Relaxed structures from a DFT study of CH3CH adsorbed on Mo(321)

They can include metastable forms and reference structures, such as a clean host or a free molecule. Learned potentials proposed many of the starting structures, and made any amorphous part.

A slab (C2H4Mo66), relaxed in rev-vdW-DF2 with the first 30 atoms held:
72
Lattice="9.9571 0 0 -1.9914 11.1768 0 0 0 25" pbc="T T F"
Mo 0 0 6
Mo 7.966 1.863 6
Mo 5.974 3.726 6
Mo 3.983 5.588 6
Mo 1.991 7.451 6
Mo 0 9.314 6
Mo 2.987 0.532 6.841
Mo 0.996 2.395 6.841
Mo 8.961 4.258 6.841
Mo 6.97 6.121 6.841
Mo 4.978 7.983 6.841
Mo 2.987 9.846 6.841
Mo 5.974 1.065 7.683
Mo 3.983 2.927 7.683
Mo 1.991 4.79 7.683
Mo 0 6.653 7.683
Mo 7.966 8.516 7.683
Mo 5.974 10.379 7.683
Mo 8.961 1.597 8.525
Mo 6.97 3.46 8.525
Mo 4.978 5.322 8.525
Mo 2.987 7.185 8.525
Mo 0.996 9.048 8.525
Mo -0.996 10.911 8.525
Mo 3.983 0.266 9.366
Mo 1.991 2.129 9.366
Mo 0 3.992 9.366
Mo 7.966 5.854 9.366
Mo 5.974 7.717 9.366
Mo 3.983 9.58 9.366
Mo 6.991 0.792 10.214
Mo 5 2.656 10.216
Mo 3.003 4.515 10.219
Mo 1.018 6.375 10.222
Mo -0.974 8.233 10.219
Mo 6.99 10.101 10.212
Mo 6.006 5.024 11.045
Mo 0.04 1.31 11.064
Mo 7.998 3.177 11.079
Mo 4.029 6.89 11.077
Mo 2.033 8.753 11.07
Mo 0.036 10.616 11.069
Mo 3.028 1.84 11.906
Mo 1.049 3.702 11.901
Mo -0.973 5.57 11.92
Mo 6.992 7.414 11.909
Mo 5.011 9.301 11.898
Mo 3.021 11.152 11.9
Mo 7.989 0.513 12.768
Mo 6.007 2.385 12.772
Mo 4.03 4.245 12.772
Mo 2.03 6.096 12.785
Mo 0.024 7.956 12.777
Mo 7.994 9.83 12.758
Mo 0.972 1.075 13.485
Mo 8.957 2.886 13.47
Mo 4.975 6.673 13.47
Mo 2.951 8.549 13.484
Mo 0.958 10.386 13.482
Mo 6.928 4.792 13.567
Mo 3.967 1.57 14.214
Mo 1.969 3.442 14.232
Mo -0.021 5.243 14.231
Mo 5.946 9.084 14.209
Mo 3.946 10.887 14.224
Mo 7.964 7.223 14.282
C 8.009 5.407 15.44
H 8.72 4.64 15.883
H 7.126 7.302 16.232
C 7.374 6.218 16.552
H 6.384 5.849 16.864
H 8.031 6.327 17.429

A slab (C2H4Mo66), relaxed in rev-vdW-DF2 with the first 30 atoms held:
72
Lattice="9.9571 0 0 -1.9914 11.1768 0 0 0 25" pbc="T T F"
Mo 0 0 6
Mo 7.966 1.863 6
Mo 5.974 3.726 6
Mo 3.983 5.588 6
Mo 1.991 7.451 6
Mo 0 9.314 6
Mo 2.987 0.532 6.841
Mo 0.996 2.395 6.841
Mo 8.961 4.258 6.841
Mo 6.97 6.121 6.841
Mo 4.978 7.983 6.841
Mo 2.987 9.846 6.841
Mo 5.974 1.065 7.683
Mo 3.983 2.927 7.683
Mo 1.991 4.79 7.683
Mo 0 6.653 7.683
Mo 7.966 8.516 7.683
Mo 5.974 10.379 7.683
Mo 8.961 1.597 8.525
Mo 6.97 3.46 8.525
Mo 4.978 5.322 8.525
Mo 2.987 7.185 8.525
Mo 0.996 9.048 8.525
Mo -0.996 10.911 8.525
Mo 3.983 0.266 9.366
Mo 1.991 2.129 9.366
Mo 0 3.992 9.366
Mo 7.966 5.854 9.366
Mo 5.974 7.717 9.366
Mo 3.983 9.58 9.366
Mo 6.995 0.791 10.221
Mo 4.998 2.65 10.214
Mo 3.008 4.511 10.22
Mo 1.019 6.377 10.208
Mo -0.974 8.246 10.215
Mo 6.992 10.107 10.217
Mo 0.037 1.3 11.063
Mo 8.003 3.168 11.074
Mo 6.013 5.03 11.07
Mo 4.021 6.891 11.067
Mo 2.035 8.76 11.063
Mo 0.032 10.626 11.08
Mo 3.013 1.849 11.914
Mo 1.016 3.699 11.9
Mo -0.952 5.575 11.901
Mo 7.005 7.424 11.897
Mo 5.02 9.289 11.904
Mo 3.029 11.158 11.909
Mo 7.998 0.518 12.762
Mo 6.025 2.377 12.772
Mo 4.014 4.221 12.785
Mo 2.022 6.113 12.763
Mo 0.024 7.965 12.767
Mo 7.997 9.834 12.775
Mo 8.951 2.976 13.459
Mo 6.936 4.828 13.489
Mo 4.939 6.66 13.484
Mo 2.966 8.523 13.483
Mo 0.999 10.332 13.468
Mo 0.973 1.055 13.57
Mo 3.958 1.503 14.237
Mo 0.002 5.327 14.235
Mo 7.934 7.157 14.213
Mo 5.955 9.015 14.214
Mo 3.952 10.896 14.23
Mo 1.947 3.543 14.272
H 0.078 0.739 15.436
C 2.095 1.715 15.425
H 3.026 1.353 16.004
C 0.907 1.111 16.146
H 1.164 0.223 16.746
H 0.358 1.843 16.76

A slab (C2H4Mo66), relaxed in rev-vdW-DF2 with the first 30 atoms held:
72
Lattice="9.9571 0 0 -1.9914 11.1768 0 0 0 25" pbc="T T F"
Mo 0 0 6
Mo 7.966 1.863 6
Mo 5.974 3.726 6
Mo 3.983 5.588 6
Mo 1.991 7.451 6
Mo 0 9.314 6
Mo 2.987 0.532 6.841
Mo 0.996 2.395 6.841
Mo 8.961 4.258 6.841
Mo 6.97 6.121 6.841
Mo 4.978 7.983 6.841
Mo 2.987 9.846 6.841
Mo 5.974 1.065 7.683
Mo 3.983 2.927 7.683
Mo 1.991 4.79 7.683
Mo 0 6.653 7.683
Mo 7.966 8.516 7.683
Mo 5.974 10.379 7.683
Mo 8.961 1.597 8.525
Mo 6.97 3.46 8.525
Mo 4.978 5.322 8.525
Mo 2.987 7.185 8.525
Mo 0.996 9.048 8.525
Mo -0.996 10.911 8.525
Mo 3.983 0.266 9.366
Mo 1.991 2.129 9.366
Mo 0 3.992 9.366
Mo 7.966 5.854 9.366
Mo 5.974 7.717 9.366
Mo 3.983 9.58 9.366
Mo 6.993 0.789 10.208
Mo 5 2.657 10.215
Mo 3.01 4.518 10.217
Mo 1.02 6.38 10.221
Mo -0.976 8.239 10.214
Mo 6.991 10.099 10.22
Mo 0.038 1.302 11.067
Mo 8.009 3.172 11.063
Mo 6.006 5.038 11.08
Mo 4.02 6.888 11.063
Mo 2.029 8.756 11.074
Mo 0.039 10.618 11.07
Mo 3.023 1.836 11.897
Mo 1.037 3.701 11.904
Mo -0.953 5.569 11.909
Mo 6.996 7.437 11.914
Mo 4.999 9.287 11.9
Mo 3.031 11.164 11.901
Mo 7.996 0.525 12.763
Mo 5.998 2.377 12.767
Mo 4.014 4.245 12.775
Mo 2.023 6.107 12.762
Mo 0.05 7.966 12.772
Mo 7.997 9.81 12.784
Mo 0.957 1.072 13.484
Mo 8.94 2.935 13.483
Mo 6.973 4.744 13.468
Mo 2.977 8.564 13.459
Mo 0.962 10.416 13.489
Mo 4.955 6.643 13.571
Mo 3.952 1.568 14.213
Mo 1.973 3.427 14.214
Mo -0.031 5.308 14.23
Mo 7.941 7.092 14.237
Mo 3.985 10.916 14.234
Mo 5.93 9.132 14.272
H 4.059 6.33 15.437
C 6.077 7.304 15.425
H 7.009 6.94 16.003
C 4.889 6.701 16.146
H 5.145 5.814 16.746
H 4.341 7.433 16.761

A slab (C2H4Mo66), relaxed in rev-vdW-DF2 with the first 30 atoms held:
72
Lattice="9.9571 0 0 -1.9914 11.1768 0 0 0 25" pbc="T T F"
Mo 0 0 6
Mo 7.966 1.863 6
Mo 5.974 3.726 6
Mo 3.983 5.588 6
Mo 1.991 7.451 6
Mo 0 9.314 6
Mo 2.987 0.532 6.841
Mo 0.996 2.395 6.841
Mo 8.961 4.258 6.841
Mo 6.97 6.121 6.841
Mo 4.978 7.983 6.841
Mo 2.987 9.846 6.841
Mo 5.974 1.065 7.683
Mo 3.983 2.927 7.683
Mo 1.991 4.79 7.683
Mo 0 6.653 7.683
Mo 7.966 8.516 7.683
Mo 5.974 10.379 7.683
Mo 8.961 1.597 8.525
Mo 6.97 3.46 8.525
Mo 4.978 5.322 8.525
Mo 2.987 7.185 8.525
Mo 0.996 9.048 8.525
Mo -0.996 10.911 8.525
Mo 3.983 0.266 9.366
Mo 1.991 2.129 9.366
Mo 0 3.992 9.366
Mo 7.966 5.854 9.366
Mo 5.974 7.717 9.366
Mo 3.983 9.58 9.366
Mo 6.993 0.781 10.22
Mo 5 2.658 10.21
Mo 3.009 4.517 10.216
Mo 1.02 6.381 10.217
Mo -0.973 8.24 10.221
Mo 6.987 10.1 10.223
Mo 0.037 1.301 11.069
Mo 8.006 3.161 11.07
Mo 6.018 5.034 11.061
Mo 4.022 6.896 11.069
Mo 2.03 8.749 11.067
Mo 0.035 10.616 11.075
Mo 3.021 1.85 11.897
Mo 1.032 3.703 11.9
Mo -0.952 5.564 11.907
Mo 7.02 7.434 11.904
Mo 5.004 9.295 11.927
Mo 3.001 11.158 11.875
Mo 7.985 0.483 12.791
Mo 6.006 2.386 12.753
Mo 4.01 4.239 12.767
Mo 2.03 6.113 12.777
Mo 0.042 7.968 12.773
Mo 8.011 9.824 12.783
Mo 0.957 1.095 13.487
Mo 8.928 2.935 13.482
Mo 6.952 4.799 13.482
Mo 4.987 6.619 13.468
Mo 2.979 8.526 13.536
Mo 0.976 10.412 13.468
Mo 3.954 1.614 14.213
Mo 1.96 3.432 14.222
Mo -0.002 5.286 14.215
Mo 7.956 7.163 14.229
Mo 5.953 8.949 14.273
Mo 3.927 10.936 14.25
C 4.17 9.222 15.516
H 3.598 8.262 15.682
H 5.681 0.124 16.27
C 3.894 10.212 16.632
H 2.988 9.981 17.212
H 4.75 10.356 17.309

A slab (C2H4Mo66), relaxed in rev-vdW-DF2 with the first 30 atoms held:
72
Lattice="9.9571 0 0 -1.9914 11.1768 0 0 0 25" pbc="T T F"
Mo 0 0 6
Mo 7.966 1.863 6
Mo 5.974 3.726 6
Mo 3.983 5.588 6
Mo 1.991 7.451 6
Mo 0 9.314 6
Mo 2.987 0.532 6.841
Mo 0.996 2.395 6.841
Mo 8.961 4.258 6.841
Mo 6.97 6.121 6.841
Mo 4.978 7.983 6.841
Mo 2.987 9.846 6.841
Mo 5.974 1.065 7.683
Mo 3.983 2.927 7.683
Mo 1.991 4.79 7.683
Mo 0 6.653 7.683
Mo 7.966 8.516 7.683
Mo 5.974 10.379 7.683
Mo 8.961 1.597 8.525
Mo 6.97 3.46 8.525
Mo 4.978 5.322 8.525
Mo 2.987 7.185 8.525
Mo 0.996 9.048 8.525
Mo -0.996 10.911 8.525
Mo 3.983 0.266 9.366
Mo 1.991 2.129 9.366
Mo 0 3.992 9.366
Mo 7.966 5.854 9.366
Mo 5.974 7.717 9.366
Mo 3.983 9.58 9.366
Mo 6.988 0.786 10.214
Mo 4.998 2.653 10.211
Mo 3.004 4.522 10.229
Mo 1.019 6.378 10.212
Mo -0.975 8.234 10.218
Mo 6.989 10.103 10.212
Mo 0.039 1.304 11.07
Mo 8.007 3.161 11.061
Mo 6.012 5.046 11.07
Mo 4.026 6.884 11.072
Mo 2.027 8.757 11.072
Mo 0.035 10.614 11.065
Mo 3.013 1.825 11.907
Mo 1.039 3.706 11.915
Mo -0.962 5.563 11.904
Mo 7.012 7.446 11.904
Mo 5.017 9.278 11.913
Mo 3.022 11.163 11.899
Mo 7.979 0.516 12.764
Mo 6.015 2.384 12.774
Mo 4.058 4.197 12.772
Mo 2.004 6.141 12.802
Mo 0.023 7.961 12.779
Mo 7.99 9.861 12.777
Mo 0.944 1.061 13.503
Mo 8.957 2.913 13.492
Mo 6.991 4.807 13.456
Mo 2.948 8.616 13.476
Mo 0.958 10.392 13.492
Mo 4.929 6.623 13.58
Mo 3.938 1.546 14.223
Mo 2.045 3.459 14.236
Mo -0.121 5.304 14.229
Mo 7.926 7.181 14.223
Mo 5.957 9.044 14.219
Mo 3.966 10.911 14.232
C 3.418 5.284 14.549
H 2.24 5.573 14.707
H 4.866 6.585 15.689
C 4.098 5.732 15.828
H 4.678 4.922 16.293
H 3.387 6.166 16.55
